Relaxed structures: MoRe on amorphous HfO2

The learned potential PET-MAD made the oxide and the electrode by melting and quenching. DFT then relaxed the atoms toward forces of 0.1 eV/Å.

A periodic stack of oxide and electrode (Hf42Mo40O84Re40), relaxed in r2SCAN:
206
Lattice="10.5 0 0 0 10.5 0 0 0 26.7617" pbc="T T T"
O 8.609 2.727 0.024
Hf 3.635 5.364 0.033
Hf 5.28 10.488 0.079
O 10.423 9.801 0.181
Hf 2.069 0.077 0.569
O 6.699 8.984 0.593
Hf 6.541 6.722 0.679
O 0.896 1.874 0.874
O 10.338 7.348 1.037
O 3.968 9.456 1.239
O 5.33 5.299 1.378
O 3.066 4.047 1.528
O 0.349 4.35 1.509
O 3.165 6.652 1.748
O 8.559 0.217 1.813
O 5.739 0.78 2.033
O 8.105 5.978 2.016
O 1.649 9.259 2.071
Hf 10.11 9.095 2.17
O 2.783 1.221 2.44
Hf 10.06 5.911 2.406
Hf 1.64 2.963 2.549
O 6.008 7.512 2.606
Hf 6.693 9.447 2.619
Hf 3.299 8.366 2.818
Hf 4.118 5.16 3.045
O 8.428 8.345 3.091
Hf 4.433 1.244 3.531
O 0.458 7.388 3.524
Hf 8.803 1.192 3.668
O 10.355 2.739 3.696
O 4.841 3.185 3.655
O 10.444 10.455 3.672
O 2.318 4.442 3.911
Hf 7.489 6.624 3.898
O 4.808 9.652 3.875
O 7.715 2.792 4.336
O 9.216 5.462 4.333
O 3.768 6.891 4.264
O 7.333 10.477 4.322
O 5.969 5.368 4.352
O 2.486 2.033 4.925
O 2.06 9.325 4.874
Hf 1.133 0.618 5.222
O 6.631 7.841 5.303
Hf 6.04 3.396 5.383
Hf 9.315 3.677 5.385
Hf 0.916 7.786 5.444
O 5.246 1.345 5.641
O 9.598 1.262 5.665
Hf 5.901 9.776 5.802
Hf 2.413 3.996 5.908
O 1.774 6 5.944
Hf 4.967 6.688 5.904
O 4.386 4.582 6.141
O 9.794 8.601 6.33
O 0.511 3.596 6.425
O 7.646 4.444 6.356
O 4.645 8.539 6.743
O 0.965 0.137 7.176
O 7.201 10.233 7.22
Hf 9.218 10.414 7.249
Mo 5.435 1.682 7.867
Re 1.894 6.581 7.867
Re 7.427 3.152 8.037
Mo 7.488 5.879 8.021
Mo 9.673 7.285 8.156
Mo 4.966 4.56 8.344
Mo 0.638 4.194 8.461
Re 4.172 7.438 8.502
Mo 1.573 9.039 8.451
Mo 1.014 1.17 9.137
Mo 3.223 2.462 9.148
Re 7.03 0.29 9.378
Mo 3.627 10.223 9.545
Re 9.01 1.94 9.57
Re 2.866 5.077 9.707
Mo 8.966 4.908 9.835
Re 9.663 9.553 9.843
Mo 7.86 7.821 10.094
Mo 5.786 6.078 10.173
Mo 0.46 6.772 10.392
Re 6.683 3.371 10.453
Mo 5.598 8.955 10.719
Re 0.825 3.494 10.818
Re 3.14 7.457 10.787
Re 1.485 9.491 11.005
Re 5.335 1.101 11.216
Re 4.289 3.478 11.248
Mo 2.585 1.419 11.643
Re 10.374 0.999 11.693
Re 7.925 0.188 11.803
Re 8.794 3.206 11.966
Mo 7.746 5.788 12.123
Re 2.567 5.181 12.338
Mo 9.842 8.416 12.338
Re 3.676 9.621 12.411
Re 10.341 5.294 12.592
Re 7.271 8.227 12.638
Mo 4.808 7.213 12.841
Re 5.673 4.723 12.996
Mo 1.841 7.501 13.141
Re 6.551 2.275 13.229
Mo 1.015 2.898 13.385
Re 5.855 10.297 13.592
Mo 0.972 10.225 13.708
Re 9.277 1.527 13.995
Mo 3.62 3.268 14.095
Re 3.212 0.733 14.28
Re 9.074 6.664 14.368
Mo 8.374 9.453 14.57
Mo 8.433 4.073 14.658
Re 3.761 5.819 14.78
Mo 6.544 6.765 14.932
Mo 1.204 5.094 14.991
Re 4.072 8.68 15.097
Re 0.418 8.165 15.257
Re 5.811 3.85 15.508
Re 7.24 1.375 15.7
Mo 1.647 2.196 15.829
Re 10.064 0.265 16.062
Re 6.195 9.397 16.241
Re 4.615 1.229 16.268
Re 2.152 10.046 16.533
Re 2.449 7.343 16.637
Re 9.42 2.945 16.741
Re 10.144 6.006 16.826
Re 8.454 8.075 16.837
Mo 7.637 5.381 16.869
Mo 3.734 3.863 17.042
Mo 4.92 6.35 17.075
Mo 6.959 2.887 17.636
Mo 1.318 4.163 17.575
Mo 8.235 10.475 17.758
Re 0.183 8.742 17.853
Mo 4.473 9.163 18.041
Mo 2.949 1.278 18.249
Mo 0.442 1.358 18.249
Mo 6.699 7.501 18.436
Mo 0.99 6.454 19.004
Mo 3.369 6.282 19.09
Mo 2.162 8.956 19.183
O 6.105 2.284 19.523
Hf 4.376 3.319 19.793
O 5.739 8.93 19.933
O 8.101 10.483 19.855
O 0.154 1.647 20.333
Hf 6.224 0.401 20.36
O 7.391 6.809 20.355
O 2.993 1.947 20.519
Hf 1.195 3.442 20.457
O 0.234 5.332 20.481
Hf 9.973 10.219 20.495
O 2.977 4.623 20.634
O 4.516 6.781 20.741
O 1.562 9.744 21.043
Hf 9.048 6.098 21.319
O 5.37 4.162 21.479
O 9.801 8.268 21.528
O 8.477 4.223 21.62
Hf 6.134 7.74 21.629
O 7.092 1.425 21.905
O 4.939 0.23 22.014
Hf 3.01 0.358 22.031
Hf 4 5.507 22.268
Hf 1.294 8.033 22.271
Hf 6.934 3.348 22.391
O 0.791 3.346 22.523
O 7.065 9.364 22.497
O 9.728 0.211 22.564
O 2.175 6.307 22.639
O 7.851 6.947 22.929
O 2.955 8.973 23.04
O 10.203 6.068 23.072
O 4.947 7.046 23.273
Hf 9.944 2.035 23.443
Hf 8.89 8.791 23.463
O 2.546 1.374 23.587
O 3.25 4.2 23.596
Hf 6.522 0.505 23.738
O 7.969 2.19 24.019
O 5.439 2.291 23.996
O 7.032 4.555 23.997
Hf 1.262 4.944 23.976
O 0.43 8.571 23.976
O 9.834 3.893 24.52
Hf 8.692 5.768 24.57
Hf 3.567 2.583 24.826
Hf 3.842 8.117 24.756
O 8.172 10.175 24.781
O 5.15 9.716 24.903
O 8.975 7.671 25.234
O 10.377 1.483 25.286
O 2.454 6.511 25.345
Hf 6.82 3.369 25.63
O 1.956 3.721 25.661
O 0.102 5.729 25.696
Hf 0.554 7.769 25.906
O 2.296 9.029 25.938
O 4.845 3.878 25.979
O 6.685 1.248 26.096
O 4.924 6.965 26.167
O 7.524 5.316 26.264
Hf 8.811 0.691 26.443
O 3.593 1.131 26.364
Hf 0.051 3.402 26.458

A periodic stack of oxide and electrode (Hf42Mo40O84Re40), relaxed in r2SCAN:
206
Lattice="10.5 0 0 0 10.5 0 0 0 25.9266" pbc="T T T"
O 0.704 0.798 0.059
O 4.589 0.928 0.061
O 6.565 8.927 0.087
Hf 7.58 0.13 0.274
O 9.347 7.808 0.3
O 1.042 5.477 0.595
O 7.084 2.022 0.704
Hf 2.481 7.181 0.752
O 3.643 8.891 0.956
O 4.592 3.195 1.296
O 9.614 3.121 1.626
O 4.18 6.428 1.578
O 6.891 6.857 1.559
O 2.532 0.907 1.655
Hf 5.426 8.239 1.746
O 9.023 10.317 1.727
Hf 0.373 1.29 2.026
O 6.075 10.234 2.126
Hf 4.456 1.302 2.179
O 6.6 4.555 2.238
Hf 0.309 4.639 2.328
O 1.328 7.433 2.369
Hf 9.798 8.073 2.356
O 9.301 6.108 2.465
Hf 7.774 3.019 2.643
Hf 4.526 4.683 2.646
O 1.159 2.838 3.027
O 2.436 5.085 3.06
O 8.045 8.39 3.255
O 6.316 1.791 3.546
Hf 7.336 6.193 3.531
O 0.741 0.103 3.619
Hf 7.581 10.357 3.615
O 8.933 1.498 3.669
O 3.955 2.884 3.709
O 5.583 7.843 3.75
O 3.912 0.275 3.887
O 8.335 4.322 4.081
O 0.022 7.975 4.322
O 0.412 4.89 4.418
O 5.519 5.253 4.358
Hf 1.647 6.673 4.477
Hf 2.245 3.562 4.688
O 2.929 8.26 4.945
Hf 2.26 10.214 4.957
O 6.254 10.171 5.216
Hf 10.082 1.063 5.341
Hf 5.057 1.531 5.301
O 8.741 9.947 5.306
O 8.269 6.682 5.376
O 1.623 1.703 5.537
O 2.947 5.358 5.538
Hf 4.905 8.57 5.546
Hf 9.267 4.872 5.874
O 9.864 2.914 6.199
O 3.785 2.98 6.171
Hf 9.573 8.155 6.189
O 0.602 9.826 6.17
Hf 4.87 4.84 6.28
O 0.43 6.495 6.255
O 3.918 10.383 6.359
O 7.143 4.479 6.481
O 5.229 6.912 6.631
Mo 7.588 0.196 6.949
Re 6.725 2.576 7.449
Mo 1.279 2.753 7.489
Mo 7.037 6.048 7.847
Mo 0.94 5.632 8.059
Mo 5.309 10.254 8.119
Mo 0.126 10.462 8.118
Mo 9.364 2.345 8.224
Mo 4.191 2.238 8.257
Mo 5.081 7.697 8.654
Mo 7.865 8.839 8.732
Re 2.817 9.664 8.666
Mo 9.181 6.113 9.123
Re 5.345 4.478 9.218
Mo 0.196 8.203 9.188
Re 2.603 4.234 9.304
Re 2.549 7.162 9.292
Mo 1.546 1.655 9.672
Re 7.891 3.942 9.69
Mo 6.836 1.527 9.785
Re 9.301 0.239 10.26
Re 4.254 0.125 10.513
Re 10.358 3.608 10.468
Mo 6.608 6.729 10.607
Re 4.241 2.598 10.786
Re 6.554 9.442 10.833
Mo 1.428 9.667 10.783
Re 0.946 5.927 11.046
Re 3.842 5.544 11.207
Re 9.273 8.173 11.237
Mo 3.782 8.186 11.377
Re 8.774 5.502 11.668
Re 6.132 4.202 11.775
Mo 2.162 3.397 11.952
Re 0.266 1.321 12.248
Re 8.31 2.81 12.29
Mo 5.85 1.521 12.537
Mo 8.154 0.129 12.594
Mo 2.799 0.408 12.69
Mo 1.053 8.525 12.974
Re 5.326 9.436 13.149
Re 0.048 3.947 13.155
Mo 7.596 7.969 13.223
Re 2.24 6.087 13.345
Mo 5.013 6.606 13.269
Re 4.2 3.855 13.527
Re 7.236 5.392 13.691
Mo 9.979 6.478 13.672
Re 9.389 1.583 14.424
Re 1.831 2.259 14.488
Mo 3.261 8.605 14.457
Re 4.37 1.125 14.713
Re 6.614 2.73 14.798
Re 6.982 0.05 14.915
Mo 9.291 9.143 14.937
Mo 1.003 10.322 15.078
Re 8.948 4.09 15.168
Re 1.303 4.67 15.407
Re 6.149 7.719 15.421
Re 3.612 6.027 15.637
Re 0.945 7.377 15.617
Re 4.043 3.485 16.047
Mo 6.187 5.112 15.983
Mo 8.616 6.616 16.008
Re 4.817 9.649 16.445
Re 0.151 2.362 16.675
Re 2.782 1.077 16.797
Re 8.88 0.524 16.894
Re 2.461 8.834 17.044
Mo 5.845 1.441 17.054
Mo 8.056 3.398 17.381
Re 9.995 8.428 17.382
Mo 10.315 5.231 17.528
Mo 7.396 9.066 17.459
Mo 4.68 7.213 17.696
Mo 2.064 3.272 17.782
Mo 2.1 6.277 17.82
Mo 7.103 6.502 18.038
Mo 0.782 0.006 18.086
Mo 5.562 3.819 18.108
O 5.489 1.849 19.332
Hf 7.588 1.073 19.424
O 8.753 2.781 19.445
O 7.277 9.545 19.501
Hf 3.363 1.108 19.645
O 2.132 2.904 19.755
O 4.589 7.188 19.761
O 10.333 4.691 19.907
O 2.098 5.899 19.912
O 5.047 4.316 20.01
O 1.241 0.377 20.056
Hf 8.318 4.727 20.089
Hf 0.198 2.305 20.177
O 7.296 6.551 20.174
Hf 5.569 8.83 20.227
O 4.061 9.963 20.413
Hf 3.828 5.717 20.802
O 9.685 7.639 20.82
O 9.3 0.749 20.94
Hf 0.542 6.149 21.246
Hf 0.073 9.453 21.206
O 6.61 0.969 21.371
Hf 5.486 2.784 21.407
O 7.359 3.621 21.429
O 1.614 8.049 21.5
O 3.667 1.908 21.611
Hf 7.951 7.271 21.995
O 0.833 2.255 22.117
O 9.064 5.448 22.069
O 6.236 8.521 22.124
O 4.193 4.303 22.299
O 3.919 6.899 22.538
O 8.859 9.261 22.475
O 1.56 4.975 22.603
Hf 7.985 0.654 22.735
O 6.578 5.775 22.898
Hf 2.572 3.039 22.975
O 0.708 9.916 23.169
O 8.916 2.315 23.447
O 6.173 2.73 23.445
Hf 7.769 4.154 23.401
Hf 2.346 8.024 23.391
O 0.323 7.104 23.526
Hf 4.687 5.517 23.967
O 2.417 1.33 24.132
Hf 0.277 1.44 24.085
O 7.975 7.731 24.091
Hf 5.71 8.849 24.081
O 3.772 9.319 24.081
O 6.635 0.142 24.189
O 0.876 3.336 24.504
Hf 9.857 8.682 24.465
O 3.835 3.745 24.649
Hf 0.587 5.262 24.577
O 2.724 6.385 24.732
O 9.1 0.091 24.762
O 9.029 5.182 24.816
O 5.52 7.035 25.021
O 6.462 4.613 25.162
Hf 5.425 2.717 25.396
O 1.489 8.666 25.379
Hf 7.527 6.482 25.637
Hf 2.7 0.034 25.705

A periodic stack of oxide and electrode (Hf42Mo40O84Re40), relaxed in r2SCAN:
206
Lattice="10.5 0 0 0 10.5 0 0 0 25.8872" pbc="T T T"
Hf 2.67 9.69 0.066
O 1.089 0.415 0.434
Hf 1.153 4.152 0.5
O 7.839 2.808 0.635
Hf 6.085 9.411 0.684
O 9.922 5.87 1.035
O 4.762 2.647 1.23
O 7.329 5.391 1.244
O 3.985 0.103 1.425
O 1.999 5.825 1.443
O 10.315 2.928 1.476
O 4.512 5.89 1.633
O 7.539 7.888 1.558
Hf 6.543 1.759 1.753
O 10.037 9.202 1.772
O 2.259 8.719 1.934
O 7.416 10.411 1.935
Hf 0.009 0.798 2.021
Hf 0.641 7.442 2.069
O 2.478 3.472 2.248
Hf 8.689 4.144 2.155
O 5.203 8.385 2.212
Hf 6.235 6.557 2.567
Hf 3.512 1.717 2.674
O 1.693 0.663 2.939
O 7.877 2.567 3.22
Hf 3.215 5.126 3.187
Hf 8.415 9.096 3.212
Hf 3.62 8.385 3.368
O 5.353 1.278 3.466
O 9.705 7.488 3.62
O 9.82 4.878 3.709
O 2.064 6.955 3.728
O 7.188 5.121 3.756
O 9.821 0.038 3.886
O 4.655 6.674 4.098
O 7.163 7.707 4.249
O 10.475 2.312 4.316
O 4.539 3.836 4.255
O 7.453 10.425 4.532
O 2.963 1.667 4.7
Hf 8.633 1.495 4.892
Hf 8.648 6.262 4.936
O 4.437 9.349 4.856
Hf 1.188 0.665 5.041
O 2.13 4.711 5.038
Hf 5.586 0.443 5.327
Hf 0.19 4.003 5.424
Hf 6.393 4.105 5.415
O 1.519 9.133 5.375
O 8.571 4.142 5.803
O 6.853 2.096 5.864
Hf 1.733 7.064 5.883
Hf 5.628 7.69 5.946
Hf 3.285 3.189 6.035
O 10.413 6.094 6.009
O 6.84 5.998 6.201
O 1.329 2.509 6.516
O 3.683 7.304 6.522
O 6.352 9.448 6.55
O 4.453 1.539 6.683
O 4.819 4.417 6.697
Mo 0.802 9.271 7.407
Mo 10.095 1.292 7.537
Mo 7.97 8.885 7.796
Mo 7.642 1.712 7.925
Mo 8.811 3.791 7.875
Mo 9.93 7.23 7.859
Mo 4.047 5.883 8.165
Mo 3.069 8.441 8.325
Mo 7.224 5.939 8.413
Mo 0.905 3.325 8.492
Mo 5.636 3.764 8.552
Mo 4.189 1.531 8.668
Re 1.64 5.822 8.963
Re 5.814 7.947 9.137
Mo 1.881 0.565 9.292
Re 9.603 10.033 9.324
Re 3.132 3.552 9.724
Mo 7.034 0.142 10.036
Mo 9.778 5.153 10.094
Re 8.399 7.729 10.119
Re 4.526 9.988 10.05
Re 9.495 1.952 10.294
Mo 0.691 7.931 10.268
Mo 7.446 3.643 10.366
Re 3.477 7.463 10.54
Re 5.112 5.264 10.591
Re 5.32 2.335 11.054
Mo 1.078 2.956 11.391
Re 1.864 5.614 11.543
Mo 0.869 10.441 11.528
Re 3.079 1.289 11.581
Re 6.151 8.134 11.692
Mo 8.68 9.624 11.911
Mo 7.439 5.99 11.95
Re 7.518 1.632 12.404
Re 9.063 3.749 12.404
Re 9.985 6.594 12.399
Re 3.471 3.843 12.539
Re 4.005 9.397 12.472
Re 4.425 6.431 12.828
Re 1.982 7.91 12.853
Re 6.157 3.938 12.979
Re 10.206 1.45 13.162
Mo 6.297 10.12 13.518
Re 0.693 4.425 13.648
Re 10.486 9.15 13.71
Mo 4.531 1.565 14.024
Re 8.144 7.962 14.013
Mo 2.294 10.463 14.016
Re 8.374 5.092 14.495
Re 2.151 2.501 14.618
Re 2.607 6.144 14.601
Re 8.453 0.297 14.67
Mo 6.057 6.621 14.774
Re 4.449 4.37 14.945
Re 7.012 2.628 15.033
Mo 0.01 6.524 15.004
Mo 4.329 8.691 14.982
Mo 9.741 2.976 15.393
Re 0.448 0.576 15.706
Mo 1.886 8.496 15.928
Re 5.686 0.701 16.232
Re 9.658 8.824 16.215
Re 6.91 8.994 16.247
Re 1.815 4.424 16.436
Re 3.1 0.551 16.53
Mo 6.57 4.643 16.613
Re 8.334 6.672 16.659
Re 3.84 6.297 16.779
Mo 4.195 3 16.965
Re 8.543 0.842 17.105
Mo 9.578 4.613 17.308
Mo 1.328 2.244 17.495
Mo 0.99 6.511 17.499
Mo 4.308 8.982 17.742
Mo 6.064 6.98 17.777
Mo 1.112 9.864 17.872
Mo 6.86 2.431 18.003
Mo 8.816 9.09 18.473
Mo 6.428 10.13 18.636
O 3.829 7.2 19.117
O 4.22 3.357 19.153
Hf 4.119 1.297 19.348
O 9.69 4.38 19.415
O 0.875 6.428 19.525
O 1.262 2.337 19.59
O 6.296 6.246 19.659
Hf 7.827 4.872 19.822
O 0.11 9.489 19.761
Hf 1.108 4.374 19.947
O 7.198 3.015 19.958
Hf 4.415 5.234 19.952
O 8.657 7.473 20.088
O 2.797 0.192 20.605
O 6.943 10.007 20.627
Hf 0.476 0.808 20.717
Hf 6.822 8.001 20.676
Hf 3.487 8.635 20.715
Hf 0.001 7.671 20.885
O 9.174 1.282 21.062
O 2.726 5.099 21.058
Hf 7.156 1.444 21.309
O 4.964 1.51 21.298
O 4.956 7.421 21.518
O 5.393 4.639 21.555
O 1.845 8.188 21.652
O 8.079 5.247 21.786
O 0.64 3.924 21.913
O 9.97 9.082 22.427
Hf 3.442 0.929 22.536
O 1.324 1.215 22.52
O 0.021 6.422 22.48
O 7.162 8.128 22.642
O 4.194 9.515 22.574
O 7.679 3.015 22.79
O 3.376 2.994 23.14
Hf 9.568 4.511 23.117
Hf 2.276 4.685 23.086
O 7.282 0.458 23.179
Hf 6.43 4.697 23.197
Hf 5.317 8.03 23.517
O 2.754 6.616 23.682
Hf 8.496 9.338 23.72
Hf 0.994 7.843 23.76
O 9.704 2.73 24.23
O 5.314 6.156 24.241
O 1.551 9.738 24.155
Hf 0.572 1.188 24.45
O 8.13 5.353 24.399
O 5.848 3.196 24.459
O 0.671 4.91 24.474
O 3.62 0.764 24.608
Hf 7.738 1.946 24.588
O 9.626 7.884 24.78
O 9.212 0.36 24.907
O 6.97 8.454 25.024
Hf 4.049 2.661 25.177
O 3.161 4.559 25.272
O 1.8 2.559 25.351
O 4.367 8.452 25.425
O 1.749 7.714 25.709
O 6.307 0.775 25.776
Hf 3.45 6.466 25.753
Hf 8.365 6.706 25.857

A periodic stack of oxide and electrode (Hf42Mo40O84Re40), relaxed in r2SCAN:
206
Lattice="10.5 0 0 0 10.5 0 0 0 26.2825" pbc="T T T"
Hf 5.533 4.408 0.192
O 8.843 8.485 0.165
Hf 2.995 1.999 0.331
O 4.366 0.349 0.403
Hf 3.276 7.122 0.525
O 1.073 1.452 0.679
O 8.604 2.781 0.797
Hf 7.236 7.301 0.807
O 7 10.221 1.223
O 9.128 6.386 1.338
O 1.491 6.465 1.38
O 0.534 9.46 1.516
O 5.489 2.841 1.577
O 5.374 7.739 1.615
O 6.763 5.378 1.718
O 4.006 5.524 1.668
O 2.913 3.273 1.845
Hf 7.25 1.722 1.901
Hf 8.98 4.461 1.877
O 3.046 8.735 1.855
Hf 9.072 9.504 2.119
Hf 4.861 9.785 2.095
O 0.299 3.815 2.456
Hf 2.09 5.041 2.637
O 3.24 0.71 2.741
O 7.826 8.029 2.785
O 8.708 0.772 2.969
O 7.816 3.299 3.119
Hf 5.378 5.874 3.212
Hf 1.686 9.819 3.207
O 5.862 0.957 3.269
Hf 4.296 2.427 3.358
O 10.085 9.251 3.873
O 0.86 0.99 4.107
O 3.491 6.238 4.109
O 4.736 9.366 4.113
O 5.585 4.135 4.167
Hf 0.731 2.946 4.31
O 2.778 3.565 4.256
O 0.913 5.309 4.316
O 8.447 5.53 4.63
O 5.988 7.071 4.679
Hf 7.951 7.644 4.785
O 2.201 8.727 4.873
Hf 9.229 0.535 5
O 9.409 2.647 4.967
Hf 7.472 3.585 5.091
O 7.673 9.643 5.078
O 4.563 1.79 5.299
Hf 5.829 0.141 5.365
Hf 4.088 7.934 5.426
O 7.333 1.591 5.747
Hf 2.624 5.102 5.725
O 9.565 7.544 6.105
O 0.959 3.779 6.198
Hf 9.957 5.413 6.163
O 10.397 10.263 6.439
O 1.3 6.44 6.502
Hf 0.93 8.54 6.534
O 5.463 8.947 6.591
O 8.388 4.191 6.844
O 3.973 6.392 6.828
Mo 4.37 2.259 7.261
Mo 2.146 3.171 7.822
Mo 7.213 1.35 7.938
Mo 8.807 7.609 8.124
Mo 6.337 7.74 8.134
Mo 3.939 4.839 8.322
Mo 4.807 10.23 8.282
Mo 2.264 0.243 8.399
Mo 7.411 5.403 8.449
Mo 9.796 10.448 8.444
Mo 1.357 6.082 8.54
Mo 3.619 7.901 8.621
Mo 8.91 3.254 8.685
Re 6.057 3.146 9.319
Re 7.483 9.657 9.343
Re 1.251 8.393 9.368
Re 0.51 1.99 9.459
Mo 9.828 5.485 9.727
Re 3.53 2.022 9.815
Re 5.399 5.794 10.055
Re 1.982 4.231 10.34
Re 5.734 0.876 10.457
Re 8.355 1.579 10.502
Re 9.558 8.243 10.587
Mo 5.297 8.591 10.842
Mo 3.025 9.99 10.798
Mo 2.963 6.479 10.945
Re 7.441 7.022 11.011
Mo 0.146 0.077 11.116
Mo 7.708 4.401 11.337
Re 10.155 3.385 11.465
Re 2.053 1.866 11.872
Re 7.68 9.906 11.93
Mo 4.764 3.444 11.993
Re 1.299 8.291 12.095
Re 10.305 6.174 12.246
Re 6.973 1.966 12.682
Mo 5.197 6.027 12.711
Mo 4.846 0.436 12.816
Mo 1.978 4.122 12.915
Re 3.741 8.463 12.915
Mo 9.641 1.299 13.104
Mo 9.539 8.777 13.321
Re 7.977 6.356 13.477
Re 6.289 8.34 13.636
Re 1.661 10.465 13.555
Re 2.184 6.399 13.679
Re 9.652 4.227 13.922
Re 6.874 4.114 13.993
Mo 3.255 2.09 14.327
Re 7.353 0.019 14.498
Mo 4.473 4.343 14.784
Re 0.73 2.367 14.892
Re 10.222 6.533 15.143
Re 1.499 8.396 15.132
Mo 3.992 10.003 15.124
Re 8.427 2.342 15.334
Mo 4.022 7.212 15.281
Re 9.969 10.406 15.374
Re 6.368 6.303 15.633
Re 8.361 8.192 15.621
Mo 5.721 1.815 15.7
Mo 1.8 4.8 15.785
Re 1.91 0.338 16.527
Mo 5.995 8.84 16.5
Re 9.883 4.282 16.596
Re 3.024 2.67 16.745
Re 7.038 4.116 16.665
Mo 7.893 0.195 17.242
Mo 10.206 1.722 17.238
Re 3.99 5.397 17.217
Re 3.068 8.409 17.297
Mo 10.426 8.737 17.311
Re 4.424 0.438 17.447
Re 8.483 6.319 17.444
Mo 1.212 6.398 17.636
Mo 5.068 3.166 17.997
Mo 6.053 6.477 18.335
Mo 8.123 8.525 18.611
O 8.712 1.511 18.832
Mo 5.385 8.892 18.89
O 10.142 9.079 19.457
O 1.291 5.976 19.786
Hf 3.485 6.096 19.799
Hf 10.213 0.527 19.911
O 5.212 2.432 20.007
Hf 7.185 1.88 20.206
O 7.555 3.746 20.319
O 5.553 5.874 20.277
O 3.736 8.144 20.298
Hf 10.292 7.231 20.395
O 2.762 4.167 20.497
O 8.248 7.847 20.723
O 5.936 10.036 20.756
O 8.471 0.271 21.009
O 2.898 0.786 21.028
Hf 7.421 5.553 21.105
O 10.113 2.573 21.213
O 9.564 5.489 21.243
Hf 3.728 2.665 21.315
Hf 0.79 4.279 21.288
Hf 4.06 9.685 21.467
O 0.373 0.269 21.865
O 0.772 7.838 21.936
Hf 7.296 9.097 21.986
O 7.168 1.872 22.36
O 1.998 2.834 22.627
Hf 9.253 1.387 22.707
O 6.864 7.145 22.674
O 4.47 3.791 22.849
O 7.094 4.562 22.875
O 1.459 5.313 22.861
Hf 1.907 0.835 23.012
O 3.729 6.636 23.045
O 2.764 9.394 23.038
O 4.267 1.155 23.116
O 5.373 9.105 23.094
Hf 1.926 7.467 23.472
O 8.354 9.999 23.506
Hf 5.887 2.59 23.733
O 9.231 3.04 24.033
Hf 5.414 7.128 24.081
Hf 2.858 4.501 24.154
O 0.21 1.051 24.251
Hf 8.29 4.865 24.4
O 9.475 6.444 24.359
Hf 4.428 10.179 24.697
O 6.222 0.807 24.846
O 2.498 0.452 25.045
O 0.869 8.419 25.088
O 1.92 6.173 25.215
O 3.811 8.275 25.22
O 6.833 3.5 25.273
O 4.261 3.092 25.375
O 1.722 3.314 25.373
O 4.376 5.683 25.372
O 6.366 8.503 25.45
Hf 7.673 10.023 25.407
O 6.871 6.003 25.499
Hf 10.278 2.623 25.777
Hf 0.662 10.226 25.906
Hf 10.446 6.717 26.035
O 9.861 4.618 26.128
O 9.285 0.493 26.214
